Relaxed structures: Im-3m Nb(110) on F-43m ZnSe(110)

6 cells of Nb(110) on 2 of ZnSe(110), with [1-1-1] along [001]; the film is strained by −1.1% and −1.1% in the plane and +1.9% along its normal. The learned potential PET-MAD placed the film on the substrate, for up to three pairs of terminations. DFT then relaxed up to 6 Å on each side of the interface, with the rest of the substrate held and the rest of the film rigid, and the same atoms of each slab alone.

The interface (Nb30Se20Zn20), relaxed in r2SCAN+rVV10:
70
Lattice="0 5.6447 0 -7.9828 0 0 0 0 43.2" pbc="T T F"
Se -3.995 4.357 6.727
Se -0.003 4.357 6.727
Zn -5.992 3.236 7.359
Zn -2 3.236 7.359
Zn -3.991 5.633 8.795
Zn 0.001 5.633 8.795
Se -5.988 1.408 8.897
Se -1.996 1.408 8.897
Zn -5.986 2.833 10.895
Zn -1.994 2.833 10.895
Se -3.991 4.252 10.851
Se 0 4.252 10.851
Zn -3.991 0 12.865
Zn 0 0 12.865
Se -5.987 1.411 12.865
Se -1.996 1.411 12.865
Zn -5.987 2.822 14.861
Zn -1.996 2.822 14.861
Se -3.991 4.234 14.861
Se 0 4.234 14.861
Zn -3.991 0 16.856
Zn 0 0 16.856
Se -5.987 1.411 16.856
Se -1.996 1.411 16.856
Zn -5.987 2.822 18.852
Zn -1.996 2.822 18.852
Se -3.991 4.234 18.852
Se 0 4.234 18.852
Zn -3.941 0.046 20.822
Se -6 1.355 20.812
Se -1.963 1.448 20.881
Zn -0.032 5.624 20.856
Zn -6.077 2.893 22.653
Se -3.974 4.126 22.69
Se -0.028 4.339 22.925
Zn -1.949 2.769 22.977
Se -2.061 1.316 24.993
Se -6.352 2.021 24.988
Zn -4.206 4.699 24.988
Zn -6.9 5.121 25.03
Nb -0.226 1.681 26.941
Nb -5.558 3.528 27.041
Nb -5.476 0.661 27.078
Nb -2.885 2.724 27.072
Nb -2.863 5.496 27.114
Nb -0.311 4.502 27.303
Nb -1.557 0.782 29.441
Nb -4.22 1.703 29.434
Nb -6.875 2.603 29.419
Nb -4.235 4.513 29.445
Nb -6.868 5.428 29.41
Nb -1.584 3.59 29.482
Nb -5.558 0.748 31.772
Nb -0.236 1.689 31.772
Nb -2.897 2.629 31.772
Nb -5.558 3.57 31.772
Nb -0.236 4.511 31.772
Nb -2.897 5.452 31.772
Nb -1.57 0.749 34.153
Nb -4.231 1.69 34.153
Nb -6.892 2.63 34.153
Nb -1.57 3.571 34.153
Nb -4.231 4.512 34.153
Nb -6.892 5.453 34.153
Nb -5.563 0.745 36.411
Nb -0.241 1.685 36.411
Nb -2.902 2.626 36.411
Nb -5.563 3.567 36.411
Nb -0.241 4.508 36.411
Nb -2.902 5.449 36.411

The strained slab of Im-3m Nb(110) alone (Nb30), relaxed in r2SCAN+rVV10:
30
Lattice="0 5.6447 0 -7.9828 0 0 0 0 22.4" pbc="T T F"
Nb -5.539 0.736 6.589
Nb -0.217 1.677 6.589
Nb -2.878 2.618 6.589
Nb -5.539 3.559 6.589
Nb -0.217 4.499 6.589
Nb -2.878 5.44 6.589
Nb -1.546 0.736 8.848
Nb -4.207 1.677 8.848
Nb -6.868 2.617 8.848
Nb -1.546 3.558 8.848
Nb -4.207 4.499 8.848
Nb -6.868 5.44 8.848
Nb -5.537 0.737 11.197
Nb -0.215 1.677 11.197
Nb -2.876 2.618 11.197
Nb -5.537 3.559 11.197
Nb -0.215 4.5 11.197
Nb -2.876 5.441 11.197
Nb -1.549 0.738 13.578
Nb -4.21 1.679 13.578
Nb -6.871 2.619 13.578
Nb -1.549 3.56 13.578
Nb -4.21 4.501 13.578
Nb -6.871 5.442 13.578
Nb -5.542 0.733 15.836
Nb -0.22 1.674 15.836
Nb -2.881 2.615 15.836
Nb -5.542 3.556 15.836
Nb -0.22 4.497 15.836
Nb -2.881 5.437 15.836
